Relaxed surfaces of Ag2GaInTe4 (I-4)

Miller indices refer to the conventional cell with roughly a = 6.3 Å, c = 12.3 Å. A slab's termination, or an adsorbate's site, needn't be the most stable one. Unless it was free, the lattice is the bulk crystal's, which may come from another functional.

A (101) slab (6 Ag, 3 Ga, 3 In and 12 Te atoms), relaxed in r2SCAN+rVV10 with the first 12 atoms held:
24
Lattice="6.3982 0 0 -3.1991 6.9848 0 0 0 30.741" pbc="T T F"
Te 1.553 4.894 11.557
Ag 3.199 2.76 12.166
Te 1.681 0.567 12.888
Ga 0 5.52 13.588
Te -1.553 3.503 14.257
In 0 1.295 15.009
Te 1.518 6.13 15.649
Ag 3.199 4.054 16.431
Te 1.553 1.963 17.245
Ag 0 6.814 17.853
Te -1.518 4.622 18.575
Ga 0 2.589 19.275
Te 1.841 3.622 7.346
Te -1.633 6.412 8.32
Ga 2.805 1.662 8.622
In -0.02 4.331 9.287
Te 4.881 2.032 10.077
Ag -3.037 6.822 10.673
Te 4.89 0.517 19.931
In 3.318 5.348 20.802
Te 1.637 3.1 21.287
Ag 2.854 0.521 21.74
Ag -0.131 4.642 22.47
Te -2.12 6.133 23.276

A (110) slab (12 Ag, 6 Ga, 6 In and 24 Te atoms), relaxed in r2SCAN+rVV10 with the first 24 atoms held:
48
Lattice="9.0485 0 0 0 12.4183 0 0 0 27.9727" pbc="T T F"
Te 0.024 4.723 11.634
Te 4.549 10.932 11.634
Ag 2.262 3.105 11.724
In 6.786 3.105 11.724
In 2.262 9.314 11.724
Ag 6.786 9.314 11.724
Te 4.5 4.723 11.814
Te 9.024 10.932 11.814
Ga 0 0 13.986
Ag 4.524 0 13.986
Te 2.172 1.486 13.962
Te 6.877 1.486 14.011
Ag 0 6.209 13.986
Ga 4.524 6.209 13.986
Te 2.352 7.696 14.011
Te 6.696 7.696 13.962
In 2.262 3.105 16.248
Ag 6.786 3.105 16.248
Te 4.549 4.723 16.158
Ag 2.262 9.314 16.248
In 6.786 9.314 16.248
Te 0.024 10.932 16.158
Te 9.024 4.723 16.339
Te 4.5 10.932 16.339
Te 5.085 11.033 7.049
Te 8.885 4.911 7.312
Ag 4.085 8.881 8.204
In 0.995 3.152 8.911
Te 7.006 8.19 9.172
Te 6.781 1.679 9.31
Ga 5.173 11.994 9.316
Ga 8.756 6.366 9.476
Te 2.754 1.277 9.58
Te 2.156 7.574 9.568
Ag 0.133 0.618 10.032
Ag 4.87 6.843 10.094
Ag 8.702 0.634 17.878
Ag 4.391 6.827 17.94
Te 2.369 1.365 18.405
Te 1.771 7.486 18.393
Ga 4.817 0.157 18.497
Ga 8.4 5.785 18.657
Te 6.792 7.889 18.662
Te 6.567 1.981 18.801
In 3.529 9.361 19.062
Ag 0.439 2.672 19.769
Te 4.688 11.12 20.661
Te 8.488 4.824 20.924

A (101) slab (6 Ag, 3 Ga, 3 In and 12 Te atoms), relaxed in r2SCAN+rVV10 with the first 11 atoms held:
24
Lattice="6.3982 0 0 -3.1991 6.9848 0 0 0 30.6806" pbc="T T F"
In 0 1.295 11.466
Te 1.518 6.13 12.105
Ag 3.199 4.054 12.888
Te 1.553 1.963 13.701
Ag 0 6.814 14.31
Te -1.518 4.622 15.032
Ga 0 2.589 15.732
Te 4.845 0.572 16.401
In 3.199 5.349 17.153
Te 1.518 3.199 17.793
Ag 3.199 1.124 18.575
Te 0.99 4.827 7.654
Ag 3.097 6.238 8.325
Ag 2.815 3.365 9.003
Te 1.82 0.703 9.393
Ga 0.076 5.53 9.972
Te -1.528 3.546 10.744
Te -1.648 5.998 19.386
Ag 0.197 4.033 20.108
Te 5.025 1.753 20.58
Ga 3.214 6.613 21.447
In 2.791 2.307 22.08
Te 1.59 4.766 22.36
Te 1.556 0.284 23.414

A (102) slab (10 Ag, 5 Ga, 5 In and 20 Te atoms), relaxed in r2SCAN+rVV10 with the first 8 atoms held:
40
Lattice="6.3982 0 0 0 17.8315 0 0 0 23.4952" pbc="T T F"
Te 4.845 2.199 11.726
Ga 0 4.324 11.736
Te 4.88 6.474 11.721
Ag 0 8.782 11.736
Ag 0 13.24 11.736
Te 4.718 15.456 11.656
In 0 17.698 11.736
Te 4.752 10.999 11.839
Te 4.618 2.245 6.72
Te 4.815 6.77 7.076
Te 4.792 10.934 7.242
Te 4.45 15.613 7.183
Ag 5.783 0.068 7.936
In 5.866 4.302 7.881
Ag 5.807 13.405 7.893
Ga 6.003 8.824 8.053
Ag 3.625 1.978 9.255
Ag 3.304 6.38 9.419
Ga 3.222 15.585 9.406
Te 1.673 8.72 9.527
In 3.153 11.161 9.525
Te 1.611 13.45 9.488
Te 1.683 17.743 9.487
Te 1.595 4.191 9.624
Te 1.837 13.193 13.826
Te 1.486 4.237 13.911
Te 1.646 8.764 13.947
Ga 3.152 10.87 13.946
Ag 3.458 2.239 14.149
In 3.274 6.424 14.094
Ag 3.355 15.565 14.09
Te 1.587 17.742 14.06
In 5.974 13.197 15.349
Ag 5.684 4.079 15.579
Ag 5.86 8.563 15.571
Ga 5.926 17.696 15.601
Te 4.579 10.964 16.142
Te 4.87 15.474 16.44
Te 4.551 6.395 16.492
Te 4.65 1.768 16.592

A (211) slab (8 Ag, 4 Ga, 4 In and 16 Te atoms), relaxed in r2SCAN+rVV10 with the first 12 atoms held:
32
Lattice="7.6826 0 0 -0.3103 11.8659 0 0 0 26.5082" pbc="T T F"
Ga 7.372 10.141 11.382
Te 4.892 10.964 11.695
Ag 6.195 5.898 12.08
Te 3.57 6.655 12.489
Ag 5.018 1.655 12.777
Te 2.432 2.594 13.19
In 3.531 9.278 13.474
Te 0.877 10.14 13.732
Ga 2.354 5.036 14.171
Te -0.126 5.859 14.484
Ag 1.177 0.793 14.868
Te 6.234 1.549 15.277
Te 4.779 1.379 7.062
Ag 6.918 0.453 8.284
Te 2.3 4.344 8.874
Ga 4.527 3.049 8.951
Ag 3.889 11.848 9.34
Te 1.04 11.75 9.749
Te 7.062 7.868 10.17
Ag 1.61 6.475 10.596
In 1.151 2.546 10.687
Te 6.146 3.413 10.933
In 5.76 4.177 15.677
Ag 0.01 8.436 15.796
Te 4.917 9.394 15.882
Te 3.34 5.024 16.603
Ag 2.983 7.81 16.906
Ga 4.578 11.783 16.998
Te 2.497 0.885 17.34
In 0.496 10.724 18.163
Te 0.781 8.055 18.41
Te 5.889 11.848 19.193
